Relaxed structures from a DFT study of HI adsorbed on hydroxylated α-Al2O3(0001), with 15.3 bridging OH per nm²

They can include metastable forms and reference structures, such as a clean host or a free molecule. Learned potentials proposed many of the starting structures, and made any amorphous part.

The free adsorbate (HI), relaxed in r2SCAN+rVV10:
2
HI
I 0.798 0.114 -0.028
H -0.798 -0.114 0.028

A slab (Al49H22IO84), relaxed in r2SCAN+rVV10 with the first 35 atoms held:
156
Lattice="12.5758 0 0 -6.2879 10.891 0 0 0 24" pbc="T T F"
Al 0.001 0 5
Al 8.085 1.556 5
Al 3.594 3.112 5
Al -0.897 4.668 5
Al 7.187 6.224 5
Al 2.696 7.78 5
Al -1.796 9.335 5
O 11.002 0.59 5.137
O 1.299 1.069 5.137
O 3.871 1.453 5.137
O 6.511 2.146 5.137
O 9.383 2.625 5.137
O -0.621 3.009 5.137
O 2.019 3.702 5.137
O 4.892 4.181 5.137
O 7.464 4.565 5.137
O -2.472 5.258 5.137
O 0.401 5.737 5.137
O 2.972 6.121 5.137
O 5.612 6.814 5.137
O -4.091 7.293 5.137
O -1.519 7.677 5.137
O 1.121 8.369 5.137
O 3.994 8.848 5.137
O 6.565 9.233 5.137
O -3.37 9.925 5.137
O -0.498 10.404 5.137
O 2.074 10.789 5.137
Al 5.391 1.038 6.002
Al 0.899 2.594 6.002
Al 8.984 4.149 6.002
Al 4.492 5.705 6.002
Al 0.001 7.261 6.002
Al -4.49 8.817 6.002
Al 3.594 10.373 6.002
Al 2.695 0.52 6.279
Al 10.779 2.076 6.281
Al 6.291 3.632 6.282
Al 1.796 5.19 6.282
Al -2.693 6.74 6.279
Al 5.388 8.298 6.28
Al 0.901 9.854 6.281
O 4.271 0.069 7.292
O 6.786 0.56 7.279
O 9.598 0.933 7.277
O -0.212 1.621 7.278
O 2.302 2.117 7.282
O 5.099 2.485 7.288
O 7.867 3.177 7.278
O 10.382 3.672 7.273
O 0.62 4.045 7.283
O 3.374 4.736 7.283
O 5.89 5.228 7.276
O 8.699 5.601 7.275
O -1.113 6.29 7.278
O 1.401 6.785 7.277
O 4.208 7.157 7.28
O 6.971 7.844 7.281
O -3.091 8.336 7.272
O -0.281 8.714 7.276
O 2.48 9.401 7.281
O 4.993 9.891 7.274
O -4.774 10.27 7.28
Al 3.589 3.123 8.148
Al -1.788 9.322 8.144
Al 6.282 10.889 8.145
Al 8.088 1.556 8.152
Al -0.899 4.669 8.156
Al 7.189 6.216 8.153
Al 2.697 7.781 8.16
Al 5.393 1.041 8.613
Al 0.892 2.61 8.613
Al 8.986 4.152 8.61
Al 4.491 5.721 8.615
Al 0.005 7.257 8.616
Al -4.504 8.797 8.598
Al 3.59 10.373 8.616
O -3.183 9.784 9.446
O 8.356 0.123 9.461
O 11.193 0.48 9.454
O 1.129 0.983 9.465
O 3.849 1.683 9.507
O 6.692 2.038 9.464
O 9.193 2.52 9.46
O -0.633 3.23 9.45
O 2.214 3.578 9.497
O 4.722 4.078 9.453
O 7.468 4.793 9.456
O -2.284 5.146 9.46
O 0.217 5.628 9.461
O 2.97 6.35 9.465
O 5.802 6.709 9.468
O 8.305 7.185 9.462
O -1.516 7.902 9.462
O 1.307 8.262 9.468
O 3.813 8.747 9.471
O 6.577 9.468 9.466
O -0.691 10.301 9.47
Al 2.696 0.449 10.271
Al 10.767 2.077 10.389
Al 6.319 3.642 10.39
Al 1.792 5.199 10.412
Al -2.684 6.737 10.39
Al 5.399 8.307 10.404
Al 0.905 9.854 10.394
Al -0.021 0.037 10.721
Al 8.061 1.576 10.727
Al 3.627 3.195 10.715
Al -0.915 4.681 10.73
Al 7.175 6.253 10.727
Al 2.677 7.803 10.738
Al -1.808 9.346 10.727
O 0.635 4.201 11.539
O 4.063 0.04 11.583
O 6.915 0.454 11.594
H 4.87 0.591 11.559
O 9.594 1.092 11.56
O -0.461 1.539 11.599
O 5.142 2.677 11.56
O 7.676 3.104 11.618
O -2.046 3.558 11.608
O 3.187 4.688 11.604
O 6.048 5.122 11.598
O 8.717 5.776 11.558
O -1.321 6.212 11.614
O 1.533 6.68 11.602
O 4.223 7.334 11.572
O 6.776 7.775 11.624
O -2.952 8.243 11.602
O -0.279 8.896 11.572
O 2.268 9.329 11.626
O 5.157 9.792 11.603
O -4.736 10.536 11.552
H 0.189 2.24 11.732
H 8.442 3.702 11.651
H 3.915 5.329 11.662
H -0.555 6.807 11.655
H 7.542 8.37 11.66
H 3.012 9.955 11.658
O 2.607 2.097 11.92
H 3.214 1.475 12.369
H 7.25 0.197 12.456
H 9.8 1.316 12.468
H 5.295 2.921 12.473
H -1.702 3.326 12.478
H 0.755 4.266 12.504
H 6.396 4.862 12.454
H 8.914 5.943 12.479
H 1.804 6.389 12.477
H 4.386 7.543 12.492
H -2.611 7.965 12.456
H -0.079 9.062 12.492
H 5.489 9.549 12.471
H -4.601 10.762 12.474
H 2.046 2.509 12.682
I 1.067 3.001 14.628

A slab (Al49H22IO84), relaxed in r2SCAN+rVV10 with the first 35 atoms held:
156
Lattice="12.5758 0 0 -6.2879 10.891 0 0 0 24" pbc="T T F"
Al 0.001 0 5
Al 8.085 1.556 5
Al 3.594 3.112 5
Al -0.897 4.668 5
Al 7.187 6.224 5
Al 2.696 7.78 5
Al -1.796 9.335 5
O 11.002 0.59 5.137
O 1.299 1.069 5.137
O 3.871 1.453 5.137
O 6.511 2.146 5.137
O 9.383 2.625 5.137
O -0.621 3.009 5.137
O 2.019 3.702 5.137
O 4.892 4.181 5.137
O 7.464 4.565 5.137
O -2.472 5.258 5.137
O 0.401 5.737 5.137
O 2.972 6.121 5.137
O 5.612 6.814 5.137
O -4.091 7.293 5.137
O -1.519 7.677 5.137
O 1.121 8.369 5.137
O 3.994 8.848 5.137
O 6.565 9.233 5.137
O -3.37 9.925 5.137
O -0.498 10.404 5.137
O 2.074 10.789 5.137
Al 5.391 1.038 6.002
Al 0.899 2.594 6.002
Al 8.984 4.149 6.002
Al 4.492 5.705 6.002
Al 0.001 7.261 6.002
Al -4.49 8.817 6.002
Al 3.594 10.373 6.002
Al 2.696 0.519 6.281
Al 10.78 2.075 6.281
Al 6.289 3.631 6.281
Al 1.797 5.187 6.281
Al -2.694 6.743 6.281
Al 5.39 8.299 6.281
Al 0.899 9.854 6.281
O 4.275 0.066 7.281
O 6.789 0.559 7.278
O 9.597 0.933 7.279
O -0.216 1.621 7.28
O 2.298 2.115 7.279
O 5.106 2.489 7.279
O 7.869 3.177 7.281
O 10.382 3.671 7.278
O 0.615 4.045 7.279
O 3.377 4.733 7.281
O 5.89 5.227 7.278
O 8.7 5.6 7.278
O -1.114 6.289 7.281
O 1.399 6.782 7.278
O 4.208 7.156 7.279
O 6.97 7.845 7.28
O -3.092 8.338 7.278
O -0.283 8.712 7.279
O 2.479 9.401 7.28
O 4.992 9.894 7.278
O -4.775 10.268 7.279
Al 7.188 6.222 8.146
Al 0.001 -0.001 8.151
Al 8.085 1.555 8.151
Al 3.595 3.11 8.152
Al -0.896 4.666 8.151
Al 2.696 7.778 8.151
Al -1.795 9.334 8.151
Al 5.387 1.038 8.612
Al 0.897 2.594 8.612
Al 8.982 4.149 8.611
Al 4.489 5.706 8.612
Al -0.002 7.262 8.612
Al -4.493 8.818 8.61
Al 3.59 10.375 8.611
O 8.36 0.121 9.464
O 11.186 0.479 9.466
O 1.112 0.963 9.467
O 3.869 1.677 9.465
O 6.694 2.034 9.468
O 9.197 2.521 9.466
O -0.622 3.232 9.464
O 2.203 3.59 9.468
O 4.706 4.077 9.467
O 7.46 4.787 9.461
O -2.288 5.145 9.467
O 0.215 5.632 9.467
O 2.971 6.345 9.465
O 5.796 6.703 9.47
O 8.3 7.186 9.464
O -1.521 7.9 9.464
O 1.305 8.257 9.468
O 3.806 8.744 9.465
O 6.562 9.454 9.464
O -3.187 9.813 9.467
O -0.684 10.299 9.466
Al 2.697 0.517 10.389
Al 10.78 2.074 10.388
Al 6.288 3.628 10.389
Al 1.798 5.185 10.389
Al -2.69 6.74 10.389
Al 5.385 8.3 10.385
Al 0.899 9.853 10.388
Al 12.555 0.022 10.723
Al 8.062 1.577 10.723
Al 3.571 3.132 10.724
Al -0.919 4.688 10.723
Al 7.171 6.234 10.71
Al 2.672 7.799 10.722
Al -1.818 9.355 10.723
O 6.937 0.444 11.609
O 9.603 1.101 11.569
O -0.423 1.541 11.629
O 2.445 1.998 11.608
O 5.112 2.659 11.57
O 7.66 3.098 11.627
O -2.045 3.556 11.61
H 8.413 3.713 11.65
O 0.622 4.212 11.569
O 3.17 4.653 11.629
O 6.042 5.119 11.609
O 8.708 5.765 11.563
O -1.322 6.209 11.628
O 1.55 6.667 11.611
O 4.217 7.33 11.573
O 6.786 7.773 11.612
O -2.95 8.225 11.604
H 7.537 8.396 11.6
O -0.277 8.877 11.567
O 2.272 9.321 11.627
O 5.135 9.782 11.6
H 3.024 9.938 11.645
O -4.768 10.43 11.565
O -2.22 10.875 11.629
H 4.821 0.599 11.652
H 0.33 2.155 11.652
H 3.924 5.267 11.654
H -0.571 6.826 11.653
H 7.329 0.16 12.438
H 2.829 1.714 12.441
H -1.651 3.272 12.438
H 6.421 4.842 12.446
H 1.944 6.383 12.439
H -2.587 7.949 12.449
H 9.768 1.362 12.474
H 5.28 2.913 12.477
H 0.789 4.469 12.475
H 8.88 5.989 12.478
H 4.353 7.591 12.485
H -0.11 9.129 12.475
H 5.467 9.542 12.468
H -4.598 10.655 12.479
I 6.704 7.539 14.448
H 6.633 7.476 16.079

A slab (Al49H22IO84), relaxed in r2SCAN+rVV10 with the first 35 atoms held:
156
Lattice="12.5758 0 0 -6.2879 10.891 0 0 0 24" pbc="T T F"
Al 0.001 0 5
Al 8.085 1.556 5
Al 3.594 3.112 5
Al -0.897 4.668 5
Al 7.187 6.224 5
Al 2.696 7.78 5
Al -1.796 9.335 5
O 11.002 0.59 5.137
O 1.299 1.069 5.137
O 3.871 1.453 5.137
O 6.511 2.146 5.137
O 9.383 2.625 5.137
O -0.621 3.009 5.137
O 2.019 3.702 5.137
O 4.892 4.181 5.137
O 7.464 4.565 5.137
O -2.472 5.258 5.137
O 0.401 5.737 5.137
O 2.972 6.121 5.137
O 5.612 6.814 5.137
O -4.091 7.293 5.137
O -1.519 7.677 5.137
O 1.121 8.369 5.137
O 3.994 8.848 5.137
O 6.565 9.233 5.137
O -3.37 9.925 5.137
O -0.498 10.404 5.137
O 2.074 10.789 5.137
Al 5.391 1.038 6.002
Al 0.899 2.594 6.002
Al 8.984 4.149 6.002
Al 4.492 5.705 6.002
Al 0.001 7.261 6.002
Al -4.49 8.817 6.002
Al 3.594 10.373 6.002
Al 2.696 0.519 6.281
Al 10.78 2.075 6.281
Al 6.289 3.631 6.281
Al 1.797 5.187 6.281
Al -2.694 6.743 6.281
Al 5.391 8.299 6.281
Al 0.899 9.854 6.281
O 4.276 0.066 7.281
O 6.789 0.559 7.278
O 9.598 0.933 7.279
O -0.216 1.621 7.281
O 2.297 2.115 7.278
O 5.107 2.489 7.278
O 7.869 3.177 7.281
O 10.382 3.671 7.278
O 0.615 4.045 7.279
O 3.377 4.733 7.28
O 5.89 5.227 7.278
O 8.699 5.601 7.279
O -1.115 6.289 7.28
O 1.399 6.783 7.278
O 4.207 7.156 7.28
O 6.97 7.845 7.281
O -3.092 8.338 7.278
O -0.283 8.712 7.279
O 2.479 9.401 7.28
O 4.992 9.894 7.279
O -4.775 10.268 7.279
Al 3.595 3.111 8.146
Al 8.087 1.554 8.152
Al -0.897 4.667 8.151
Al 7.188 6.222 8.151
Al 2.695 7.779 8.151
Al -1.796 9.334 8.151
Al -6.286 10.89 8.152
Al 5.389 1.037 8.611
Al 0.896 2.594 8.612
Al 8.98 4.15 8.612
Al 4.489 5.706 8.61
Al -0.003 7.263 8.611
Al -4.494 8.818 8.612
Al 3.591 10.373 8.613
O 8.361 0.121 9.464
O 11.186 0.478 9.469
O 1.113 0.965 9.467
O 3.867 1.675 9.46
O 6.695 2.034 9.467
O 9.197 2.52 9.467
O -0.622 3.233 9.465
O 2.203 3.591 9.469
O 4.707 4.074 9.464
O 7.461 4.788 9.464
O -2.288 5.145 9.468
O 0.213 5.632 9.465
O 2.969 6.343 9.464
O 5.796 6.701 9.467
O 8.298 7.187 9.466
O -1.521 7.9 9.464
O 1.305 8.258 9.466
O 3.807 8.742 9.467
O 6.564 9.456 9.465
O -3.187 9.813 9.468
O -0.684 10.3 9.466
Al 2.695 0.516 10.389
Al 10.781 2.074 10.389
Al 6.292 3.629 10.389
Al 1.792 5.188 10.385
Al -2.694 6.741 10.388
Al 5.392 8.297 10.389
Al 0.9 9.853 10.388
Al 12.553 0.02 10.724
Al 8.064 1.576 10.723
Al 3.578 3.123 10.71
Al -0.92 4.687 10.722
Al 7.165 6.243 10.723
Al 2.674 7.801 10.723
Al -1.819 9.356 10.723
O 6.938 0.444 11.61
H 4.82 0.602 11.65
O 9.604 1.1 11.569
O -0.423 1.542 11.629
O 2.449 2.007 11.609
O 5.115 2.654 11.563
O 7.661 3.098 11.628
O -2.043 3.555 11.611
O 0.624 4.218 11.573
O 3.193 4.661 11.612
O 6.033 5.113 11.604
H 3.945 5.282 11.6
O 8.705 5.766 11.567
O -1.321 6.21 11.627
O 1.542 6.67 11.6
H -0.569 6.826 11.645
O 4.215 7.318 11.565
O 6.763 7.764 11.629
O -2.944 8.223 11.609
O -0.278 8.88 11.569
O 2.271 9.32 11.629
O 5.139 9.778 11.608
O -4.769 10.438 11.57
O -2.221 10.878 11.627
H 0.331 2.155 11.655
H 8.412 3.715 11.653
H 7.516 8.378 11.653
H 3.025 9.934 11.653
H 7.332 0.16 12.438
H 2.828 1.73 12.446
H -1.649 3.272 12.44
H 6.395 4.837 12.449
H -2.552 7.939 12.438
H 5.524 9.493 12.441
H 9.772 1.357 12.475
H 5.287 2.876 12.478
H 0.759 4.48 12.485
H 8.873 6.017 12.475
H 1.874 6.43 12.468
H 4.385 7.544 12.479
H -0.113 9.14 12.474
H -4.601 10.693 12.477
I 3.108 4.432 14.448
H 3.035 4.369 16.078

A slab (Al49H22IO84), relaxed in r2SCAN+rVV10 with the first 35 atoms held:
156
Lattice="12.5758 0 0 -6.2879 10.891 0 0 0 24" pbc="T T F"
Al 0.001 0 5
Al 8.085 1.556 5
Al 3.594 3.112 5
Al -0.897 4.668 5
Al 7.187 6.224 5
Al 2.696 7.78 5
Al -1.796 9.335 5
O 11.002 0.59 5.137
O 1.299 1.069 5.137
O 3.871 1.453 5.137
O 6.511 2.146 5.137
O 9.383 2.625 5.137
O -0.621 3.009 5.137
O 2.019 3.702 5.137
O 4.892 4.181 5.137
O 7.464 4.565 5.137
O -2.472 5.258 5.137
O 0.401 5.737 5.137
O 2.972 6.121 5.137
O 5.612 6.814 5.137
O -4.091 7.293 5.137
O -1.519 7.677 5.137
O 1.121 8.369 5.137
O 3.994 8.848 5.137
O 6.565 9.233 5.137
O -3.37 9.925 5.137
O -0.498 10.404 5.137
O 2.074 10.789 5.137
Al 5.391 1.038 6.002
Al 0.899 2.594 6.002
Al 8.984 4.149 6.002
Al 4.492 5.705 6.002
Al 0.001 7.261 6.002
Al -4.49 8.817 6.002
Al 3.594 10.373 6.002
Al 2.694 0.521 6.278
Al 10.779 2.075 6.28
Al 6.289 3.632 6.283
Al 1.798 5.187 6.281
Al -2.695 6.74 6.281
Al 5.39 8.297 6.283
Al 0.902 9.854 6.28
O 4.277 0.065 7.28
O 6.787 0.557 7.282
O 9.596 0.932 7.278
O -0.219 1.623 7.274
O 2.299 2.115 7.276
O 5.105 2.486 7.281
O 7.867 3.177 7.281
O 10.38 3.672 7.277
O 0.613 4.046 7.277
O 3.379 4.733 7.28
O 5.891 5.225 7.28
O 8.699 5.602 7.279
O -1.114 6.29 7.28
O 1.4 6.783 7.278
O 4.21 7.155 7.279
O 6.973 7.845 7.282
O -3.092 8.341 7.281
O -0.281 8.714 7.279
O 2.479 9.399 7.281
O 4.992 9.892 7.276
O -4.771 10.268 7.283
Al 12.57 0 8.148
Al -1.792 9.335 8.132
Al 8.089 1.555 8.153
Al 3.592 3.114 8.154
Al -0.902 4.667 8.154
Al 7.188 6.222 8.156
Al 2.701 7.776 8.154
Al 5.393 1.041 8.605
Al 0.889 2.607 8.603
Al 8.979 4.149 8.614
Al 4.493 5.703 8.617
Al 0.007 7.254 8.61
Al -4.494 8.818 8.617
Al 3.591 10.37 8.614
O 1.093 0.968 9.437
O 8.359 0.12 9.465
O 11.184 0.473 9.465
O 3.869 1.659 9.468
O 6.694 2.032 9.469
O 9.197 2.516 9.464
O -0.627 3.234 9.458
O 2.208 3.588 9.458
O 4.708 4.066 9.47
O 7.464 4.79 9.467
O -2.29 5.144 9.468
O 0.216 5.628 9.466
O 2.972 6.342 9.464
O 5.799 6.701 9.469
O 8.305 7.191 9.471
O -1.524 7.891 9.453
O 1.307 8.256 9.466
O 3.81 8.741 9.468
O 6.565 9.457 9.463
O -3.17 9.829 9.484
O -0.687 10.299 9.482
Al 2.638 0.547 10.33
Al 10.783 2.069 10.39
Al 6.295 3.629 10.4
Al 1.801 5.18 10.392
Al -2.698 6.728 10.403
Al 5.395 8.296 10.399
Al 0.919 9.85 10.394
Al 12.556 0.013 10.73
Al 8.069 1.578 10.725
Al 3.577 3.128 10.735
Al -0.918 4.682 10.727
Al 7.163 6.243 10.732
Al 2.679 7.794 10.728
Al -1.785 9.295 10.677
O -4.734 10.459 11.545
O 4.209 0.021 11.642
O 6.922 0.451 11.601
H 4.976 0.654 11.613
O 9.604 1.093 11.566
O -0.423 1.54 11.611
O 2.452 1.981 11.559
H 0.324 2.16 11.642
O 5.12 2.635 11.568
O 7.665 3.096 11.626
O -2.05 3.553 11.603
O 0.625 4.205 11.562
O 3.169 4.647 11.626
O 6.033 5.108 11.605
O 8.706 5.781 11.578
O -1.324 6.207 11.622
O 1.545 6.666 11.605
O 4.218 7.322 11.57
O 6.764 7.765 11.626
O -2.932 8.257 11.607
O -0.263 8.875 11.558
O 2.275 9.321 11.625
O 5.15 9.779 11.615
H 8.42 3.707 11.659
H 3.92 5.263 11.662
H -0.565 6.812 11.655
H 7.512 8.385 11.666
H 3.027 9.935 11.661
H 7.251 0.196 12.466
H 9.783 1.314 12.479
H 2.567 1.782 12.501
H 5.251 2.836 12.496
H -1.691 3.283 12.452
H 0.804 4.406 12.48
H 6.378 4.841 12.461
H 8.873 6.005 12.493
H 1.904 6.391 12.452
H 4.391 7.552 12.483
H -2.629 8.018 12.487
H -0.083 9.029 12.485
H 5.512 9.522 12.467
H -4.599 10.663 12.486
H 3.885 0.01 12.619
I 3.06 0.281 14.632
